Relaxed surfaces of Nb2ZrFe4Co (R3m)

Miller indices refer to the conventional cell with roughly a = 9.9 Å, c = 12.2 Å. A slab's termination, or an adsorbate's site, needn't be the most stable one. Unless it was free, the lattice is the bulk crystal's, which may come from another functional.

A (10-11) slab (12 Co, 48 Fe, 24 Nb and 12 Zr atoms, net moment 120.5 μB), relaxed in r2SCAN with the first 44 atoms held:
96
Lattice="7.0135 0 0 0.0924 14.0267 0 0 0 29.0264" pbc="T T F"
Fe 3.525 0.03 11.907
Fe 5.294 1.779 11.909
Fe 0.054 3.525 11.907
Fe 1.814 5.282 11.909
Fe 3.571 7.044 11.907
Fe 5.34 8.792 11.909
Fe 0.1 10.538 11.907
Fe 1.86 12.296 11.909
Nb 0.97 0.964 12.715
Nb 4.375 4.346 12.723
Nb 1.016 7.977 12.715
Nb 4.421 11.36 12.723
Fe 5.264 0.02 13.634
Fe 0.054 5.264 13.634
Fe 5.31 7.033 13.634
Fe 0.1 12.277 13.634
Fe 3.55 1.79 13.664
Fe 1.814 3.538 13.664
Fe 3.596 8.804 13.664
Fe 1.86 10.552 13.664
Zr 6.166 2.715 14.513
Zr 2.755 6.148 14.513
Zr 6.213 9.728 14.513
Zr 2.802 13.162 14.513
Co 1.876 1.864 15.448
Fe 3.571 3.548 15.426
Fe 5.31 5.275 15.404
Co 1.922 8.877 15.448
Fe 3.617 10.561 15.426
Fe 5.356 12.289 15.404
Nb 0.083 0.083 15.455
Nb 0.129 7.096 15.455
Nb 4.369 0.988 16.354
Nb 1.016 4.362 16.354
Nb 4.415 8.001 16.354
Nb 1.063 11.376 16.354
Co 1.876 0.088 17.236
Co 0.1 1.875 17.236
Fe 5.34 3.561 17.174
Fe 3.596 5.317 17.174
Co 1.922 7.101 17.236
Co 0.146 8.889 17.236
Fe 5.387 10.575 17.174
Fe 3.643 12.33 17.174
Zr 6.149 2.795 7.698
Zr 2.862 6.091 7.696
Nb 0.076 7.054 8.326
Nb 0.034 0.051 8.402
Fe 3.522 10.48 8.433
Fe 3.544 3.488 8.494
Fe 5.317 5.269 8.517
Fe 5.349 12.292 8.479
Co 1.808 1.975 8.672
Co 2.051 8.762 8.664
Nb 4.3 0.928 9.345
Nb 0.968 4.412 9.374
Nb 4.437 7.994 9.411
Nb 1.006 11.24 9.395
Fe 5.354 10.516 10.109
Fe 3.568 12.275 10.101
Co 7.021 1.773 10.196
Fe 5.286 3.522 10.22
Fe 3.563 5.273 10.216
Co 1.817 7.014 10.209
Co 0.074 8.819 10.161
Co 1.891 14.017 10.169
Nb 2.636 2.616 11.044
Zr 6.23 13.162 11.042
Zr 6.194 6.164 11.056
Nb 2.708 9.644 11.065
Nb 2.708 2.692 18.019
Nb 2.775 9.716 18.039
Zr 6.229 6.177 18.093
Zr 6.257 13.2 18.097
Fe 3.574 0.078 18.928
Fe 5.339 1.852 18.947
Fe 5.398 8.827 18.91
Fe 0.143 10.592 18.92
Fe 1.896 12.355 18.904
Fe 0.068 3.594 18.987
Fe 1.889 5.308 18.964
Fe 3.628 7.052 18.96
Nb 0.967 1.035 19.674
Nb 4.416 4.37 19.713
Nb 1.128 7.992 19.683
Nb 4.456 11.41 19.697
Fe 5.303 0.062 20.645
Fe 3.54 1.821 20.593
Fe 1.846 3.511 20.605
Fe 0.138 5.4 20.633
Fe 5.426 7.092 20.616
Fe 3.663 8.859 20.611
Fe 1.914 10.585 20.593
Fe 0.141 12.356 20.616
Zr 6.296 9.719 21.362
Zr 2.753 13.203 21.38

A (10-11) slab (6 Co, 24 Fe, 12 Nb and 6 Zr atoms, net moment 58.1 μB), relaxed in r2SCAN with the first 18 atoms held:
48
Lattice="7.0135 0 0 -0.0462 7.0134 0 0 0 28.136" pbc="T T F"
Nb 6.043 0.964 11.825
Nb 2.638 4.346 11.833
Fe 1.749 0.02 12.744
Fe 6.959 5.264 12.744
Fe 3.463 1.79 12.774
Fe 5.2 3.538 12.774
Zr 0.847 2.715 13.623
Zr 4.258 6.148 13.623
Fe 3.443 3.548 14.535
Fe 1.703 5.275 14.513
Nb 6.93 0.083 14.564
Co 5.138 1.864 14.558
Nb 2.645 0.988 15.463
Nb 5.997 4.362 15.463
Co 5.138 0.088 16.345
Co 6.913 1.875 16.345
Fe 1.673 3.561 16.284
Fe 3.417 5.317 16.284
Nb 6.905 0.108 7.524
Fe 3.506 3.485 7.531
Fe 1.648 5.33 7.612
Co 5.092 1.909 7.878
Nb 2.75 0.915 8.528
Nb 6.07 4.257 8.528
Fe 1.726 3.498 9.21
Fe 3.481 5.265 9.21
Co 0.019 1.777 9.285
Co 5.19 6.983 9.285
Nb 4.373 2.623 10.206
Zr 0.822 6.15 10.167
Fe 3.487 0.015 11.016
Fe 1.722 1.787 11.021
Fe 6.976 3.526 11.016
Fe 5.192 5.279 11.021
Nb 4.298 2.697 17.142
Zr 0.794 6.179 17.219
Fe 3.427 0.066 18.035
Fe 1.667 1.827 18.016
Fe 6.924 3.586 18.035
Fe 5.152 5.334 18.016
Nb 5.986 1.02 18.819
Nb 2.608 4.376 18.829
Fe 3.417 1.847 19.713
Fe 5.143 3.584 19.713
Fe 1.676 0.072 19.751
Fe 6.907 5.337 19.751
Zr 0.789 2.709 20.498
Zr 4.263 6.207 20.498

A (01-12) slab (9 Co, 36 Fe, 18 Nb and 9 Zr atoms, net moment 85.5 μB), relaxed in r2SCAN with the first 24 atoms held:
72
Lattice="7.0135 0 0 0 9.8859 0 0 0 28.8266" pbc="T T F"
Nb 2.592 4.943 12.475
Co 5.091 1.26 12.635
Zr 0.801 2.523 12.58
Fe 5.154 3.706 12.566
Fe 5.154 6.18 12.566
Zr 0.801 7.363 12.58
Co 5.091 8.626 12.635
Nb 2.599 0 12.652
Fe 3.396 2.463 13.813
Fe 6.913 4.943 13.769
Fe 3.396 7.423 13.813
Co 6.867 0 13.903
Nb 5.951 2.378 15.046
Fe 1.657 3.696 15.024
Zr 4.212 4.943 15.015
Fe 1.657 6.19 15.024
Nb 5.951 7.508 15.046
Nb 4.238 0 15.081
Fe 1.627 1.232 15.056
Fe 1.627 8.654 15.056
Fe 6.868 0 16.292
Fe 3.371 2.469 16.301
Fe 3.371 7.417 16.301
Nb 6.838 4.943 16.351
Zr 0.794 2.615 7.604
Zr 0.794 7.271 7.604
Fe 5.17 1.301 7.684
Fe 5.17 8.584 7.684
Nb 2.5 0 7.783
Co 5.262 3.669 7.918
Nb 2.821 4.943 7.912
Co 5.262 6.217 7.918
Fe 7.003 0 8.669
Fe 3.399 2.466 8.771
Co 0.02 4.943 8.815
Fe 3.399 7.42 8.771
Fe 1.674 1.271 10.031
Fe 1.674 8.615 10.031
Zr 4.277 0 10.085
Nb 6.038 2.548 10.069
Fe 1.691 3.709 10.087
Fe 1.691 6.177 10.087
Nb 6.038 7.338 10.069
Nb 4.344 4.943 10.152
Fe 3.417 2.466 11.335
Fe 6.935 4.943 11.328
Fe 3.417 7.42 11.335
Nb 6.901 0 11.36
Nb 2.55 0 17.496
Fe 5.116 1.229 17.547
Zr 0.755 2.415 17.542
Zr 0.755 7.471 17.542
Fe 5.116 8.656 17.547
Co 5.036 3.684 17.588
Nb 2.531 4.943 17.572
Co 5.036 6.202 17.588
Fe 6.874 0 18.792
Fe 3.336 2.454 18.788
Fe 3.336 7.431 18.788
Co 6.79 4.943 18.896
Nb 5.955 2.514 19.927
Nb 4.111 4.943 19.936
Nb 5.955 7.372 19.927
Fe 1.597 1.295 20.034
Fe 1.597 8.591 20.034
Zr 4.155 0 20.059
Fe 1.558 3.74 20.069
Fe 1.558 6.146 20.069
Fe 3.576 2.655 21.147
Fe 3.576 7.231 21.147
Nb 6.867 0 21.228
Fe 6.456 4.943 21.172

A (02-21) slab (9 Co, 36 Fe, 18 Nb and 9 Zr atoms, net moment 88.7 μB), relaxed in r2SCAN with the first 24 atoms held:
72
Lattice="9.9512 0 0 -5.0407 8.5801 0 0 0 25.6853" pbc="T T F"
Zr -1.312 6.446 11.54
Zr 1.259 2.186 11.625
Nb 6.17 2.164 11.609
Zr 3.663 6.387 11.625
Fe 3.718 0.723 12.107
Fe 1.227 4.993 12.077
Fe 6.171 5.009 12.107
Co 8.623 0.76 12.161
Nb -1.368 3.523 12.567
Nb 3.784 3.53 12.571
Nb 1.18 7.975 12.567
Nb -3.795 7.867 12.719
Fe -0.034 1.439 14.124
Fe 2.454 1.433 14.128
Fe 4.941 1.442 14.121
Fe 7.429 1.443 14.114
Fe 1.227 3.556 14.116
Fe 6.171 3.589 14.121
Fe 2.466 5.721 14.116
Fe 4.918 5.739 14.128
Co -2.644 5.757 14.141
Nb -0.117 5.762 14.145
Co -1.393 7.944 14.141
Fe 3.653 7.881 14.124
Zr 8.589 0.78 7.537
Zr 3.758 0.791 7.632
Zr 6.132 4.939 7.632
Nb 1.554 4.806 7.872
Fe -3.684 7.803 7.926
Fe -1.197 3.597 8.046
Fe 1.203 7.79 8.046
Co 3.827 3.505 8.13
Nb 1.184 2.175 8.608
Nb -1.192 6.377 8.592
Nb 3.635 6.457 8.608
Nb 6.224 2.133 8.781
Nb 9.902 0.028 10.044
Fe -3.73 6.389 10.029
Fe -2.488 8.56 10.029
Fe 4.981 0 10.07
Co 7.365 0.026 10.095
Fe 3.718 2.142 10.092
Co 8.619 2.217 10.095
Fe -2.518 4.285 10.07
Fe -0.024 4.283 10.092
Fe 2.473 4.28 10.117
Fe 4.947 4.29 10.092
Fe 1.205 6.431 10.092
Zr -1.325 3.517 15.643
Zr 3.678 3.59 15.608
Nb -3.823 7.883 15.637
Zr 1.207 7.941 15.643
Fe 1.167 2.146 16.098
Fe 3.652 6.487 16.098
Fe 6.167 2.166 16.155
Co -1.416 6.505 16.197
Nb 3.656 0.704 16.723
Nb 6.155 5.071 16.723
Nb 8.746 0.69 16.809
Nb 1.163 5.03 16.813
Co 2.369 2.92 17.918
Co 3.592 5.058 17.918
Fe 1.333 0.701 17.976
Fe 4.981 7.076 17.976
Fe 6.237 0.688 18.097
Fe -0.024 2.903 18.099
Fe 7.477 2.854 18.097
Fe -1.362 5.023 18.053
Fe 2.395 7.131 18.099
Fe -0.11 7.21 18.053
Fe -2.575 7.169 18.23
Nb 4.912 2.884 18.291

A (11-20) slab (9 Co, 36 Fe, 18 Nb and 9 Zr atoms, net moment 87.6 μB), relaxed in r2SCAN with the first 24 atoms held:
72
Lattice="7.0135 0 0 0.0924 9.9508 0 0 0 28.7104" pbc="T T F"
Nb 1.016 8.697 12.443
Fe 3.504 0.002 12.534
Zr 6.12 1.256 12.484
Fe 3.525 2.489 12.545
Fe 3.55 4.977 12.538
Fe 3.571 7.465 12.527
Nb 0.97 3.722 12.629
Zr 6.166 6.231 12.588
Co 1.83 1.311 13.748
Fe 5.294 3.732 13.776
Fe 1.814 6.217 13.77
Fe 5.31 8.675 13.761
Nb 0.037 0.052 15.008
Nb 4.323 1.328 15.008
Co 0.054 2.579 15.008
Nb 2.683 3.757 15.008
Fe 0.054 4.968 15.008
Nb 4.375 6.127 15.008
Fe 7.068 7.42 15.008
Zr 2.755 8.667 15.008
Fe 5.294 3.732 16.24
Fe 1.814 6.217 16.245
Co 1.83 1.311 16.267
Fe 5.31 8.675 16.255
Zr 6.122 6.257 7.508
Zr 6.167 1.185 7.571
Fe 3.494 0.019 7.739
Fe 3.507 2.46 7.673
Fe 3.515 4.99 7.737
Fe 3.604 7.479 7.722
Nb 0.941 3.706 7.762
Nb 1.089 8.637 7.957
Fe 5.304 3.663 8.708
Co 1.829 6.312 8.745
Fe 1.718 1.259 8.793
Fe 5.379 8.729 8.791
Nb 4.358 1.176 10.028
Nb 0.06 5.041 10.039
Nb 4.407 6.323 10.035
Fe 7 0.017 10.072
Fe 7.002 2.438 10.058
Zr 2.745 3.73 10.106
Co 0.078 7.549 10.098
Nb 2.743 8.712 10.116
Fe 1.77 1.249 11.312
Fe 5.28 3.703 11.321
Co 1.867 6.284 11.347
Fe 5.346 8.713 11.307
Nb 0.971 3.758 17.45
Fe 3.497 0.009 17.456
Zr 6.138 1.278 17.51
Fe 3.53 2.509 17.483
Fe 3.548 4.963 17.483
Zr 6.197 6.22 17.452
Fe 3.558 7.444 17.48
Nb 0.994 8.712 17.513
Fe 1.768 1.265 18.71
Fe 5.294 3.716 18.747
Co 1.819 6.229 18.691
Fe 5.32 8.713 18.702
Nb 4.401 6.273 19.847
Nb 2.627 8.714 19.813
Nb 4.396 1.183 19.86
Co 7.07 7.59 19.949
Fe 0.032 2.424 19.993
Zr 2.636 3.714 20.005
Fe 7.102 9.937 19.974
Nb 6.994 5.069 20.116
Co 2.044 6.528 21.011
Fe 2.02 1.116 21.075
Fe 5.13 3.457 21.14
Fe 5.099 8.55 21.052

A (0001) slab (9 Co, 36 Fe, 18 Nb and 9 Zr atoms, net moment 91.7 μB), relaxed in r2SCAN with the first 24 atoms held:
72
Lattice="9.8859 0 0 -4.9429 8.5614 0 0 0 25.7741" pbc="T T F"
Fe 3.706 0.717 11.619
Fe 6.18 0.717 11.619
Fe 2.474 2.851 11.619
Fe 7.412 2.851 11.619
Fe -1.247 4.988 11.576
Fe 1.247 4.988 11.576
Fe 3.711 4.994 11.619
Fe 6.175 4.994 11.619
Fe 0 7.147 11.576
Co 1.26 0.727 11.712
Co 8.626 0.727 11.712
Co 4.943 7.107 11.712
Nb 4.943 2.854 13.034
Nb 0 2.746 13.174
Nb -2.565 7.188 13.174
Nb 2.565 7.188 13.174
Fe 2.463 1.422 13.656
Fe 7.423 1.422 13.656
Nb 0 5.708 13.721
Fe 4.943 5.718 13.656
Nb 0 0 14.198
Zr 4.943 0.06 14.16
Zr 2.523 4.251 14.16
Zr 7.363 4.251 14.16
Fe 0 1.485 7.512
Fe -3.656 7.819 7.512
Fe 3.656 7.819 7.512
Fe -1.251 3.544 7.631
Fe 1.251 3.544 7.631
Fe -2.5 5.706 7.631
Fe 2.5 5.706 7.631
Fe -1.249 7.873 7.631
Fe 1.249 7.873 7.631
Co 4.943 1.425 7.786
Co 3.706 3.568 7.786
Co 6.18 3.568 7.786
Nb 0 5.708 8.906
Nb 2.537 1.465 8.967
Nb 7.349 1.465 8.967
Nb 4.943 5.632 8.967
Nb 0 0 9.59
Fe 4.943 0.018 9.61
Fe 2.487 4.272 9.61
Fe 7.398 4.272 9.61
Zr 0 2.901 10.107
Nb 4.943 2.854 10.139
Zr -2.431 7.111 10.107
Zr 2.431 7.111 10.107
Fe 2.477 0.01 15.685
Fe 7.409 0.01 15.685
Fe 1.247 2.14 15.685
Fe 3.714 2.144 15.701
Fe 6.172 2.144 15.701
Fe 8.639 2.14 15.685
Fe 4.943 4.273 15.701
Fe 3.713 6.411 15.685
Fe 6.173 6.411 15.685
Co 0 4.232 15.782
Co -1.278 6.445 15.782
Co 1.278 6.445 15.782
Nb 0 0 17.018
Nb 4.943 0.052 17.166
Nb 2.517 4.255 17.166
Nb 7.369 4.255 17.166
Fe 0 2.859 17.714
Fe -2.467 7.132 17.714
Fe 2.467 7.132 17.714
Nb 0 5.708 17.819
Nb 4.943 2.854 17.995
Zr 2.399 1.385 18.178
Zr 7.487 1.385 18.178
Zr 4.943 5.791 18.178

A (12-32) slab (12 Co, 48 Fe, 24 Nb and 12 Zr atoms, net moment 118.7 μB), relaxed in r2SCAN with the first 36 atoms held:
96
Lattice="9.9512 0 0 0.0651 12.1209 0 0 0 25.7444" pbc="T T F"
Nb 0.052 0.021 11.123
Co 2.579 0.017 11.118
Fe 4.969 0.004 11.099
Fe 7.485 12.112 11.081
Nb 6.343 6.525 11.749
Fe 6.234 2.025 11.81
Co 1.328 2.079 11.847
Nb 1.192 6.53 11.755
Fe 3.748 8.074 11.777
Fe 8.756 8.079 11.81
Zr 1.312 9.539 11.815
Zr 6.288 9.624 11.755
Fe 0.034 4.045 12.52
Fe 2.522 4.035 12.524
Fe 5.01 4.041 12.522
Fe 7.498 4.049 12.514
Fe 6.234 0.007 13.241
Fe 3.748 6.04 13.22
Fe 8.756 6.07 13.236
Nb 3.795 10.723 13.233
Co 1.328 0.024 13.305
Nb 3.782 1.532 13.253
Zr 8.692 1.548 13.275
Nb 8.771 10.571 13.34
Fe 2.51 8.081 13.941
Fe 0.058 8.094 13.959
Nb 5.093 8.111 13.983
Co 7.62 8.107 13.978
Nb 1.368 2.494 14.609
Nb 6.167 2.498 14.615
Fe 8.724 4.043 14.637
Zr 1.312 5.592 14.615
Fe 3.781 4.048 14.67
Zr 6.288 5.508 14.675
Fe 1.323 10.115 14.67
Co 6.368 10.169 14.707
Fe 3.66 1.958 7.626
Fe 8.587 2.099 7.609
Fe 6.224 8.073 7.553
Zr 8.717 9.57 7.606
Nb 3.703 6.842 7.704
Co 1.221 8.16 7.701
Nb 3.772 9.485 7.729
Nb 8.625 6.44 7.878
Nb 5.103 4.105 8.112
Fe 0.029 4.039 8.262
Fe 2.542 4.061 8.274
Co 7.609 4.022 8.426
Zr 1.211 1.532 8.799
Fe 8.688 12.078 8.85
Zr 6.178 1.427 8.901
Fe 1.243 6.038 8.929
Co 6.268 6.09 8.935
Fe 3.758 12.075 8.903
Nb 1.367 10.5 8.997
Nb 6.177 10.485 8.983
Fe 2.491 8.064 9.709
Fe 5.032 8.066 9.721
Fe 7.506 8.055 9.684
Fe 9.962 8.062 9.68
Fe 8.714 10.085 10.329
Nb 3.734 2.472 10.414
Nb 8.668 2.578 10.362
Fe 1.273 4.023 10.383
Co 6.22 4.051 10.426
Zr 3.758 5.54 10.406
Nb 8.722 5.533 10.435
Fe 3.772 10.106 10.391
Fe 0.043 0.029 15.374
Fe 2.54 0.038 15.386
Fe 5.021 0.035 15.388
Fe 7.505 0.042 15.381
Nb 8.806 9.594 16.047
Fe 3.797 2.029 16.123
Fe 8.755 2.016 16.133
Fe 1.325 8.101 16.064
Zr 3.803 9.645 16.12
Nb 8.755 6.578 16.204
Co 6.379 8.077 16.16
Nb 3.814 6.492 16.295
Co 2.458 4.022 16.615
Fe 7.368 4.013 16.717
Fe 4.981 4.051 16.821
Nb 9.914 4.101 17.005
Co 1.402 6.145 17.31
Nb 1.24 10.603 17.285
Nb 6.46 10.612 17.294
Zr 1.393 1.508 17.503
Zr 6.287 1.568 17.516
Fe 6.32 6.071 17.515
Fe 3.891 12.033 17.504
Fe 8.839 11.991 17.496
Fe 9.928 8.067 17.97
Fe 2.636 8.113 18.052
Fe 5.106 8.215 18.137
Fe 7.516 8.232 18.183

A (10-10) slab (12 Co, 48 Fe, 24 Nb and 12 Zr atoms, net moment 116.7 μB), relaxed in r2SCAN with the first 36 atoms held:
96
Lattice="9.8859 0 0 0 12.2275 0 0 0 25.7579" pbc="T T F"
Zr 2.523 4.579 11.034
Zr 7.363 4.579 11.034
Co 0 6.206 11.036
Fe 4.943 6.07 11.077
Nb 2.378 7.668 11.118
Nb 7.508 7.668 11.118
Fe 2.48 12.226 11.059
Fe 7.406 12.226 11.059
Fe 1.247 1.994 11.771
Fe 3.711 2.038 11.777
Fe 6.175 2.038 11.777
Fe 8.639 1.994 11.771
Nb 4.943 11.744 12.383
Nb 0 4.14 12.491
Fe 4.943 4.074 12.501
Nb 0 8.692 12.491
Fe 2.469 10.189 12.488
Fe 7.417 10.189 12.488
Nb 0 11.604 12.491
Zr 4.943 8.654 12.55
Fe 3.706 6.113 13.208
Fe 6.18 6.113 13.208
Co 1.26 6.206 13.218
Co 8.626 6.206 13.218
Zr 2.42 0.503 13.888
Zr 7.466 0.503 13.888
Fe 0 1.994 13.93
Co 4.943 2.13 13.89
Fe 2.463 8.15 13.912
Fe 7.423 8.15 13.912
Nb 2.565 3.592 13.971
Nb 7.321 3.592 13.971
Fe 3.696 10.146 14.625
Fe 6.19 10.146 14.625
Fe 1.232 10.189 14.631
Fe 8.654 10.189 14.631
Fe 3.721 1.835 7.671
Fe 6.165 1.835 7.671
Co 1.205 1.99 7.751
Co 8.681 1.99 7.751
Fe 2.432 4.04 8.191
Fe 7.454 4.04 8.191
Zr 2.277 8.565 8.16
Zr 7.609 8.565 8.16
Fe 0 10.285 8.234
Co 4.943 10.509 8.341
Nb 2.591 11.659 8.48
Nb 7.295 11.659 8.48
Fe 3.651 6.03 8.93
Fe 6.234 6.03 8.93
Fe 1.264 6.081 9.011
Fe 8.622 6.081 9.011
Nb 0 3.623 9.446
Nb 4.943 3.573 9.429
Zr 0 0.501 9.647
Fe 0 8.173 9.622
Nb 4.943 8.187 9.55
Nb 4.943 0.536 9.722
Fe 2.492 2.048 9.658
Fe 7.394 2.048 9.658
Fe 1.233 10.175 10.366
Co 3.682 10.207 10.376
Co 6.204 10.207 10.376
Fe 8.653 10.175 10.366
Nb 4.943 4.633 15.283
Fe 2.469 6.123 15.344
Fe 7.417 6.123 15.344
Fe 0 12.215 15.303
Nb 4.943 0.07 15.392
Zr 0 4.614 15.351
Nb 4.943 7.571 15.355
Nb 0 7.687 15.358
Fe 1.24 2.031 16.029
Fe 8.646 2.031 16.029
Co 3.68 2.153 16.066
Co 6.206 2.153 16.066
Fe 2.449 4.103 16.826
Fe 7.437 4.103 16.826
Zr 2.507 8.692 16.804
Zr 7.379 8.692 16.804
Co 0 10.14 16.779
Fe 4.943 10.133 16.84
Nb 2.41 11.826 16.753
Nb 7.476 11.826 16.753
Fe 3.741 6.107 17.427
Fe 6.145 6.107 17.427
Fe 1.23 6.102 17.474
Fe 8.656 6.102 17.474
Nb 0 0.156 17.83
Nb 4.943 3.557 17.833
Nb 0 3.356 17.965
Fe 2.456 1.953 18.124
Fe 7.43 1.953 18.124
Fe 4.943 8.102 18.118
Nb 0 8.315 18.157
Zr 4.943 0.483 18.257

A (10-14) slab (12 Co, 48 Fe, 24 Nb and 12 Zr atoms, net moment 121.5 μB), relaxed in r2SCAN with the first 36 atoms held:
96
Lattice="9.8859 0 0 0 12.1211 0 0 0 25.8723" pbc="T T F"
Fe 0 0.043 11.1
Zr 2.42 1.594 11.081
Zr 7.466 1.594 11.081
Fe 2.474 6.117 11.096
Fe 7.412 6.117 11.096
Nb 2.378 10.617 11.14
Nb 7.508 10.617 11.14
Nb 4.943 0.075 11.158
Fe 1.247 4.09 11.774
Fe 3.711 4.099 11.817
Fe 6.175 4.099 11.817
Fe 8.639 4.09 11.774
Nb 4.943 6.59 12.43
Fe 0 2.056 12.5
Nb 0 6.738 12.525
Fe 2.463 8.147 12.534
Fe 7.423 8.147 12.534
Co 4.943 2.14 12.615
Zr 4.943 9.6 12.551
Nb 0 9.669 12.566
Fe 1.237 0.063 13.258
Co 3.683 0.085 13.348
Co 6.203 0.085 13.348
Fe 8.649 0.063 13.258
Nb 2.565 2.555 14.019
Nb 7.321 2.555 14.019
Nb 0 4.133 14.037
Fe 4.943 4.101 13.979
Zr 2.523 5.653 13.96
Zr 7.363 5.653 13.96
Fe 2.469 10.175 13.975
Fe 7.417 10.175 13.975
Fe 3.696 8.148 14.653
Fe 6.19 8.148 14.653
Fe 1.232 8.157 14.696
Fe 8.654 8.157 14.696
Fe 1.251 4.275 7.635
Fe 8.634 4.275 7.635
Co 3.753 4.148 7.774
Co 6.133 4.148 7.774
Fe 2.486 2.084 8.207
Fe 7.4 2.084 8.207
Nb 0 7.969 8.19
Zr 2.517 9.726 8.225
Zr 7.369 9.726 8.225
Fe 4.943 8.029 8.275
Nb 2.57 6.644 8.482
Nb 7.316 6.644 8.482
Fe 3.65 0.069 8.918
Fe 6.236 0.069 8.918
Fe 1.259 0.045 8.991
Fe 8.627 0.045 8.991
Nb 0 2.506 9.408
Nb 4.943 2.576 9.498
Fe 4.943 10.137 9.596
Co 0 10.175 9.635
Fe 2.485 4.071 9.669
Fe 7.401 4.071 9.669
Zr 0 5.565 9.718
Nb 4.943 5.626 9.716
Co 1.232 8.171 10.43
Fe 3.698 8.166 10.4
Fe 6.188 8.166 10.4
Co 8.654 8.171 10.43
Nb 0 10.641 15.324
Fe 2.463 0.077 15.432
Fe 7.423 0.077 15.432
Zr 0 1.54 15.416
Nb 4.943 1.597 15.381
Fe 4.943 6.125 15.39
Nb 4.943 10.706 15.416
Co 0 6.209 15.465
Fe 3.719 4.119 16.102
Fe 6.167 4.119 16.102
Co 1.286 4.149 16.153
Co 8.6 4.149 16.153
Nb 2.378 6.528 16.793
Nb 7.508 6.528 16.793
Fe 2.467 2.125 16.859
Fe 7.419 2.125 16.859
Fe 0 8.138 16.906
Zr 2.428 9.688 16.913
Zr 7.457 9.688 16.913
Nb 4.943 8.041 17.062
Fe 1.204 0.113 17.54
Fe 8.681 0.113 17.54
Fe 3.721 0.19 17.512
Fe 6.165 0.19 17.512
Co 4.943 10.266 17.831
Nb 4.943 2.592 18.016
Nb 0 2.912 18.09
Nb 0 5.497 18.124
Fe 0 10.222 18.168
Fe 2.513 4.111 18.254
Fe 7.373 4.111 18.254
Zr 4.943 5.537 18.274

A (11-23) slab (12 Co, 48 Fe, 24 Nb and 12 Zr atoms, net moment 118.4 μB), relaxed in r2SCAN with the first 35 atoms held:
96
Lattice="7.0135 0 0 -0.0462 15.6413 0 0 0 27.46" pbc="T T F"
Fe 5.154 0.047 11.742
Fe 1.657 7.846 11.718
Fe 3.371 11.78 11.745
Co 6.867 3.986 11.831
Nb 2.546 14.487 12.05
Nb 5.951 6.604 12.158
Fe 3.396 1.622 12.529
Fe 1.627 5.52 12.532
Fe 5.107 13.342 12.529
Nb 6.838 9.451 12.58
Nb 4.238 4.36 12.948
Zr 0.755 12.226 12.918
Fe 1.627 3.184 13.316
Fe 3.371 7.089 13.319
Fe 6.867 14.898 13.276
Co 5.045 11.045 13.373
Nb 5.951 2.094 13.671
Nb 2.552 9.856 13.789
Fe 1.657 0.838 14.069
Fe 6.868 4.746 14.096
Fe 3.35 12.561 14.107
Co 5.045 8.657 14.174
Zr 0.755 7.441 14.524
Zr 4.166 15.295 14.458
Fe 3.371 2.407 14.89
Fe 5.107 6.316 14.886
Fe 1.611 14.115 14.862
Co 6.821 10.254 14.976
Nb 2.546 5.114 15.195
Nb 5.905 12.873 15.302
Nb 6.838 0.078 15.724
Fe 5.107 3.97 15.674
Fe 3.35 7.891 15.674
Fe 1.581 11.789 15.677
Nb 4.192 10.629 16.092
Nb 2.616 13.088 7.825
Fe 1.831 3.914 7.901
Fe 0.104 7.969 7.886
Fe 3.553 15.628 7.938
Zr 4.266 2.792 8.173
Zr 0.744 10.644 8.21
Co 5.151 11.93 8.204
Fe 1.767 1.555 8.568
Fe 5.136 9.473 8.621
Fe 3.381 5.526 8.67
Co 6.93 13.407 8.682
Nb 6.023 0.342 9.087
Nb 2.522 8.248 9.085
Fe 3.351 10.989 9.326
Nb 6.89 3.073 9.373
Fe 5.148 7.108 9.389
Fe 1.634 14.915 9.385
Zr 0.706 5.903 9.731
Nb 4.301 13.771 9.831
Fe 6.884 8.659 10.113
Fe 3.426 0.845 10.187
Co 5.103 4.755 10.204
Fe 1.639 12.565 10.196
Nb 5.959 11.441 10.543
Nb 2.59 3.568 10.615
Fe 1.631 10.226 10.903
Co 5.111 2.398 11.005
Fe 3.385 6.288 10.961
Fe 6.887 14.116 10.969
Zr 4.207 9.042 11.339
Zr 0.798 1.189 11.389
Zr 0.746 2.847 16.041
Co 5.045 1.659 16.479
Fe 6.845 5.538 16.483
Fe 1.573 9.456 16.456
Fe 3.33 13.358 16.452
Nb 5.949 8.318 16.81
Nb 2.549 0.473 16.869
Fe 3.335 3.191 17.212
Co 4.981 14.915 17.245
Fe 1.587 7.113 17.267
Fe 6.819 11.015 17.268
Zr 4.146 5.949 17.699
Zr 0.711 13.722 17.681
Fe 1.623 4.685 18.003
Fe 3.323 8.751 18.003
Fe 5.033 12.585 18.055
Co 6.794 0.849 18.179
Nb 5.901 3.42 18.288
Nb 2.52 11.362 18.259
Fe 1.563 2.416 18.799
Fe 5.065 10.314 18.813
Fe 3.214 14.102 18.819
Nb 6.917 6.108 18.978
Nb 4.071 1.22 19.071
Co 5.375 7.92 19.114
Zr 0.74 9.092 19.154
Fe 1.575 0.116 19.507
Fe 3.527 3.823 19.516
Fe 6.938 11.877 19.49
Nb 5.635 14.772 19.595
